Relaxed structures from a DFT study of SiHBr adsorbed on Si-terminated C49-TiSi2(021) (axes a < c < b)

They can include metastable forms and reference structures, such as a clean host or a free molecule. Learned potentials proposed many of the starting structures, and made any amorphous part.

A slab (BrHSi61Ti30), relaxed in rev-vdW-DF2 with the first 50 atoms held:
93
Lattice="11.7086 0 0 -1.6479 11.592 0 0 0 25" pbc="T T F"
Si 1.822 2.099 6
Si 10.859 4.418 6
Si 8.188 6.736 6
Si 5.517 9.055 6
Si 2.845 11.373 6
Si 8.806 2.053 6.371
Si 6.135 4.371 6.371
Si 3.464 6.689 6.371
Si 0.793 9.008 6.371
Si 9.83 11.326 6.371
Ti 7.108 0.096 7.026
Ti 4.437 2.414 7.026
Ti 1.766 4.732 7.026
Ti -0.906 7.051 7.026
Ti 8.132 9.369 7.026
Ti 11.299 2.226 7.299
Ti 8.627 4.544 7.299
Ti 5.956 6.863 7.299
Ti 3.285 9.181 7.299
Ti 0.614 11.499 7.299
Si 9.6 0.269 7.954
Si 6.929 2.587 7.954
Si 4.258 4.906 7.954
Si 1.586 7.224 7.954
Si -1.085 9.543 7.954
Si 4.876 0.222 8.325
Si 2.205 2.541 8.325
Si -0.466 4.859 8.325
Si 8.571 7.177 8.325
Si 5.9 9.496 8.325
Si 0.732 0.844 9.162
Si 9.77 3.162 9.162
Si 7.098 5.481 9.162
Si 4.427 7.799 9.162
Si 1.756 10.117 9.162
Si 7.717 0.797 9.533
Si 5.045 3.115 9.533
Si 2.374 5.434 9.533
Si -0.297 7.752 9.533
Si 8.74 10.07 9.533
Ti 3.347 1.158 10.188
Ti 0.676 3.477 10.188
Ti 9.713 5.795 10.188
Ti 7.042 8.114 10.188
Ti 4.371 10.432 10.188
Ti 10.209 0.97 10.46
Ti 7.538 3.289 10.46
Ti 4.866 5.607 10.46
Ti 2.195 7.926 10.46
Ti -0.476 10.244 10.46
Si 5.845 1.329 11.147
Si 3.168 3.664 11.131
Si 0.5 5.965 11.127
Si 9.543 8.29 11.133
Si 6.874 10.611 11.127
Si 1.146 1.32 11.51
Si 10.188 3.645 11.515
Si 7.515 5.967 11.518
Si 4.847 8.287 11.519
Si 2.168 10.584 11.509
Si 8.719 1.947 12.318
Si 6.044 4.278 12.326
Si 3.378 6.599 12.322
Si 9.739 11.215 12.322
Si 0.721 8.911 12.377
Si 3.91 1.872 12.775
Si 1.251 4.127 12.817
Si 10.292 6.462 12.794
Si 7.633 8.781 12.79
Si 4.977 11.089 12.804
Ti 11.249 2.164 13.329
Ti 8.586 4.493 13.337
Ti 0.569 11.467 13.319
Ti 5.904 6.825 13.351
Ti 3.234 9.154 13.376
Ti 6.482 2.075 13.602
Ti 3.784 4.384 13.616
Ti 1.11 6.657 13.567
Ti 10.16 8.999 13.61
Ti 7.492 11.319 13.62
Si 4.84 0.18 14.296
Si -0.559 4.764 14.349
Si 2.127 2.426 14.358
Si 8.489 7.088 14.352
Si 5.869 9.373 14.363
Si 8.893 2.148 14.631
Si 6.214 4.481 14.641
Si 3.505 6.798 14.647
Si 9.93 11.406 14.635
Si 0.85 8.995 14.735
Si 2.654 10.093 15.909
H 1.789 10.985 16.744
Br 3.873 9.025 17.528

A slab (BrHSi61Ti30), relaxed in rev-vdW-DF2 with the first 50 atoms held:
93
Lattice="11.7086 0 0 -1.6479 11.592 0 0 0 25" pbc="T T F"
Si 1.822 2.099 6
Si 10.859 4.418 6
Si 8.188 6.736 6
Si 5.517 9.055 6
Si 2.845 11.373 6
Si 8.806 2.053 6.371
Si 6.135 4.371 6.371
Si 3.464 6.689 6.371
Si 0.793 9.008 6.371
Si 9.83 11.326 6.371
Ti 7.108 0.096 7.026
Ti 4.437 2.414 7.026
Ti 1.766 4.732 7.026
Ti -0.906 7.051 7.026
Ti 8.132 9.369 7.026
Ti 11.299 2.226 7.299
Ti 8.627 4.544 7.299
Ti 5.956 6.863 7.299
Ti 3.285 9.181 7.299
Ti 0.614 11.499 7.299
Si 9.6 0.269 7.954
Si 6.929 2.587 7.954
Si 4.258 4.906 7.954
Si 1.586 7.224 7.954
Si -1.085 9.543 7.954
Si 4.876 0.222 8.325
Si 2.205 2.541 8.325
Si -0.466 4.859 8.325
Si 8.571 7.177 8.325
Si 5.9 9.496 8.325
Si 0.732 0.844 9.162
Si 9.77 3.162 9.162
Si 7.098 5.481 9.162
Si 4.427 7.799 9.162
Si 1.756 10.117 9.162
Si 7.717 0.797 9.533
Si 5.045 3.115 9.533
Si 2.374 5.434 9.533
Si -0.297 7.752 9.533
Si 8.74 10.07 9.533
Ti 3.347 1.158 10.188
Ti 0.676 3.477 10.188
Ti 9.713 5.795 10.188
Ti 7.042 8.114 10.188
Ti 4.371 10.432 10.188
Ti 10.209 0.97 10.46
Ti 7.538 3.289 10.46
Ti 4.866 5.607 10.46
Ti 2.195 7.926 10.46
Ti -0.476 10.244 10.46
Si 5.843 1.337 11.135
Si 3.172 3.655 11.136
Si 0.509 5.973 11.132
Si 9.537 8.3 11.133
Si 6.867 10.61 11.136
Si 1.142 1.322 11.516
Si 10.167 3.61 11.488
Si 7.486 5.937 11.488
Si 4.842 8.272 11.515
Si 2.175 10.601 11.514
Si 8.71 1.929 12.324
Si 6.027 4.258 12.324
Si 3.369 6.583 12.325
Si 0.706 8.908 12.313
Si 9.738 11.217 12.324
Si 10.295 6.465 12.745
Si 3.924 1.826 12.816
Si 1.29 4.151 12.819
Si 7.623 8.816 12.821
Si 4.95 11.097 12.816
Ti 8.564 4.471 13.276
Ti 3.24 9.132 13.336
Ti 0.571 11.448 13.336
Ti 11.252 2.183 13.358
Ti 5.92 6.811 13.359
Ti 6.467 2.055 13.618
Ti 3.788 4.372 13.617
Ti 1.118 6.705 13.587
Ti 10.176 9.006 13.587
Ti 7.491 11.322 13.617
Si -0.628 4.732 14.301
Si 8.467 6.998 14.3
Si 4.798 0.133 14.364
Si 2.121 2.448 14.369
Si 5.819 9.4 14.369
Si 8.894 2.159 14.642
Si 6.229 4.473 14.643
Si 3.546 6.788 14.638
Si 0.874 9.101 14.629
Si 9.916 11.421 14.638
Si 9.891 6.001 15.945
H 10.671 6.901 16.85
Br 8.756 4.695 17.426

A slab (BrHSi61Ti30), relaxed in rev-vdW-DF2 with the first 50 atoms held:
93
Lattice="11.7086 0 0 -1.6479 11.592 0 0 0 25" pbc="T T F"
Si 1.822 2.099 6
Si 10.859 4.418 6
Si 8.188 6.736 6
Si 5.517 9.055 6
Si 2.845 11.373 6
Si 8.806 2.053 6.371
Si 6.135 4.371 6.371
Si 3.464 6.689 6.371
Si 0.793 9.008 6.371
Si 9.83 11.326 6.371
Ti 7.108 0.096 7.026
Ti 4.437 2.414 7.026
Ti 1.766 4.732 7.026
Ti -0.906 7.051 7.026
Ti 8.132 9.369 7.026
Ti 11.299 2.226 7.299
Ti 8.627 4.544 7.299
Ti 5.956 6.863 7.299
Ti 3.285 9.181 7.299
Ti 0.614 11.499 7.299
Si 9.6 0.269 7.954
Si 6.929 2.587 7.954
Si 4.258 4.906 7.954
Si 1.586 7.224 7.954
Si -1.085 9.543 7.954
Si 4.876 0.222 8.325
Si 2.205 2.541 8.325
Si -0.466 4.859 8.325
Si 8.571 7.177 8.325
Si 5.9 9.496 8.325
Si 0.732 0.844 9.162
Si 9.77 3.162 9.162
Si 7.098 5.481 9.162
Si 4.427 7.799 9.162
Si 1.756 10.117 9.162
Si 7.717 0.797 9.533
Si 5.045 3.115 9.533
Si 2.374 5.434 9.533
Si -0.297 7.752 9.533
Si 8.74 10.07 9.533
Ti 3.347 1.158 10.188
Ti 0.676 3.477 10.188
Ti 9.713 5.795 10.188
Ti 7.042 8.114 10.188
Ti 4.371 10.432 10.188
Ti 10.209 0.97 10.46
Ti 7.538 3.289 10.46
Ti 4.866 5.607 10.46
Ti 2.195 7.926 10.46
Ti -0.476 10.244 10.46
Si 5.843 1.329 11.113
Si 3.175 3.66 11.123
Si 0.502 5.967 11.148
Si 9.53 8.318 11.112
Si 6.864 10.608 11.131
Si 1.144 1.328 11.52
Si 10.174 3.618 11.52
Si 7.525 5.964 11.52
Si 4.852 8.284 11.517
Si 2.176 10.608 11.517
Si 6.06 4.278 12.324
Si 3.392 6.587 12.318
Si 0.702 8.919 12.317
Si 9.733 11.23 12.323
Si 8.724 1.95 12.385
Si 3.922 1.824 12.759
Si 1.291 4.124 12.82
Si 10.249 6.521 12.758
Si 7.616 8.773 12.802
Si 4.939 11.095 12.788
Ti 5.919 6.802 13.345
Ti 3.241 9.134 13.333
Ti 0.559 11.453 13.345
Ti 11.279 2.162 13.409
Ti 8.599 4.498 13.369
Ti 6.41 2.042 13.541
Ti 3.812 4.357 13.607
Ti 1.169 6.743 13.586
Ti 10.151 9.012 13.606
Ti 7.466 11.293 13.582
Si 4.773 0.142 14.336
Si -0.491 4.979 14.28
Si 5.806 9.393 14.344
Si 2.212 2.403 14.363
Si 8.473 7.109 14.37
Si 3.57 6.785 14.631
Si 0.875 9.121 14.632
Si 9.866 11.406 14.643
Si 6.235 4.428 14.65
Si 8.644 2.023 14.761
H -0.263 2.347 15.307
Si 10.261 3.416 15.627
Br 10.523 3.515 17.852

A slab (BrHSi61Ti30), relaxed in rev-vdW-DF2 with the first 50 atoms held:
93
Lattice="11.7086 0 0 -1.6479 11.592 0 0 0 25" pbc="T T F"
Si 1.822 2.099 6
Si 10.859 4.418 6
Si 8.188 6.736 6
Si 5.517 9.055 6
Si 2.845 11.373 6
Si 8.806 2.053 6.371
Si 6.135 4.371 6.371
Si 3.464 6.689 6.371
Si 0.793 9.008 6.371
Si 9.83 11.326 6.371
Ti 7.108 0.096 7.026
Ti 4.437 2.414 7.026
Ti 1.766 4.732 7.026
Ti -0.906 7.051 7.026
Ti 8.132 9.369 7.026
Ti 11.299 2.226 7.299
Ti 8.627 4.544 7.299
Ti 5.956 6.863 7.299
Ti 3.285 9.181 7.299
Ti 0.614 11.499 7.299
Si 9.6 0.269 7.954
Si 6.929 2.587 7.954
Si 4.258 4.906 7.954
Si 1.586 7.224 7.954
Si -1.085 9.543 7.954
Si 4.876 0.222 8.325
Si 2.205 2.541 8.325
Si -0.466 4.859 8.325
Si 8.571 7.177 8.325
Si 5.9 9.496 8.325
Si 0.732 0.844 9.162
Si 9.77 3.162 9.162
Si 7.098 5.481 9.162
Si 4.427 7.799 9.162
Si 1.756 10.117 9.162
Si 7.717 0.797 9.533
Si 5.045 3.115 9.533
Si 2.374 5.434 9.533
Si -0.297 7.752 9.533
Si 8.74 10.07 9.533
Ti 3.347 1.158 10.188
Ti 0.676 3.477 10.188
Ti 9.713 5.795 10.188
Ti 7.042 8.114 10.188
Ti 4.371 10.432 10.188
Ti 10.209 0.97 10.46
Ti 7.538 3.289 10.46
Ti 4.866 5.607 10.46
Ti 2.195 7.926 10.46
Ti -0.476 10.244 10.46
Si 5.846 1.33 11.14
Si 3.167 3.666 11.132
Si 0.502 5.968 11.129
Si 9.539 8.289 11.135
Si 6.869 10.611 11.133
Si 1.15 1.322 11.514
Si 10.187 3.644 11.516
Si 7.513 5.967 11.52
Si 4.847 8.279 11.512
Si 2.17 10.596 11.515
Si 8.717 1.945 12.321
Si 6.043 4.276 12.331
Si 3.374 6.595 12.313
Si 9.743 11.218 12.327
Si 0.733 8.921 12.399
Si 3.919 1.87 12.768
Si 1.253 4.131 12.819
Si 10.289 6.461 12.795
Si 7.626 8.781 12.794
Si 4.971 11.099 12.801
Ti 11.249 2.166 13.333
Ti 8.581 4.488 13.337
Ti 0.58 11.472 13.344
Ti 5.896 6.824 13.352
Ti 3.253 9.155 13.364
Ti 6.471 2.063 13.608
Ti 3.783 4.397 13.621
Ti 1.11 6.662 13.567
Ti 10.153 8.993 13.602
Ti 7.492 11.318 13.626
Si 4.803 0.18 14.309
Si -0.555 4.761 14.349
Si 2.14 2.434 14.36
Si 8.481 7.085 14.351
Si 5.848 9.375 14.366
Si 8.89 2.145 14.633
Si 6.212 4.477 14.647
Si 9.924 11.407 14.643
Si 3.493 6.811 14.658
Si 0.806 9.033 14.769
Si 2.812 9.731 15.861
H 2.424 10.774 16.862
Br 3.585 8.096 17.367

A slab (BrHSi61Ti30), relaxed in rev-vdW-DF2 with the first 50 atoms held:
93
Lattice="11.7086 0 0 -1.6479 11.592 0 0 0 25" pbc="T T F"
Si 1.822 2.099 6
Si 10.859 4.418 6
Si 8.188 6.736 6
Si 5.517 9.055 6
Si 2.845 11.373 6
Si 8.806 2.053 6.371
Si 6.135 4.371 6.371
Si 3.464 6.689 6.371
Si 0.793 9.008 6.371
Si 9.83 11.326 6.371
Ti 7.108 0.096 7.026
Ti 4.437 2.414 7.026
Ti 1.766 4.732 7.026
Ti -0.906 7.051 7.026
Ti 8.132 9.369 7.026
Ti 11.299 2.226 7.299
Ti 8.627 4.544 7.299
Ti 5.956 6.863 7.299
Ti 3.285 9.181 7.299
Ti 0.614 11.499 7.299
Si 9.6 0.269 7.954
Si 6.929 2.587 7.954
Si 4.258 4.906 7.954
Si 1.586 7.224 7.954
Si -1.085 9.543 7.954
Si 4.876 0.222 8.325
Si 2.205 2.541 8.325
Si -0.466 4.859 8.325
Si 8.571 7.177 8.325
Si 5.9 9.496 8.325
Si 0.732 0.844 9.162
Si 9.77 3.162 9.162
Si 7.098 5.481 9.162
Si 4.427 7.799 9.162
Si 1.756 10.117 9.162
Si 7.717 0.797 9.533
Si 5.045 3.115 9.533
Si 2.374 5.434 9.533
Si -0.297 7.752 9.533
Si 8.74 10.07 9.533
Ti 3.347 1.158 10.188
Ti 0.676 3.477 10.188
Ti 9.713 5.795 10.188
Ti 7.042 8.114 10.188
Ti 4.371 10.432 10.188
Ti 10.209 0.97 10.46
Ti 7.538 3.289 10.46
Ti 4.866 5.607 10.46
Ti 2.195 7.926 10.46
Ti -0.476 10.244 10.46
Si 5.845 1.328 11.126
Si 3.175 3.659 11.142
Si 0.522 5.97 11.09
Si 9.52 8.311 11.096
Si 6.863 10.601 11.135
Si 1.108 1.282 11.498
Si 10.153 3.611 11.494
Si 7.482 5.935 11.498
Si 4.844 8.268 11.519
Si 2.165 10.579 11.518
Si 8.686 1.927 12.323
Si 6.026 4.251 12.333
Si 3.382 6.574 12.327
Si 0.691 8.88 12.346
Si 9.71 11.204 12.327
Si 10.297 6.471 12.62
Si 3.948 1.805 12.8
Si 1.256 4.172 12.826
Si 7.613 8.785 12.837
Si 4.937 11.079 12.803
Ti 8.589 4.501 13.33
Ti 3.227 9.109 13.348
Ti 0.559 11.398 13.344
Ti 11.198 2.163 13.356
Ti 5.905 6.8 13.385
Ti 1.116 6.669 13.529
Ti 10.138 8.992 13.529
Ti 6.452 2.034 13.602
Ti 7.468 11.305 13.611
Ti 3.776 4.357 13.653
Si 1.967 2.265 14.17
Si -0.661 4.847 14.299
Si 8.577 6.995 14.295
Si 4.798 0.104 14.367
Si 5.809 9.387 14.371
Si 8.864 2.132 14.646
Si 6.241 4.439 14.648
Si 3.53 6.794 14.644
Si 0.861 9.087 14.735
Si 9.883 11.4 14.652
Si -0.777 7.195 15.334
Br 2.886 3.35 16.036
H -0.751 7.221 16.835
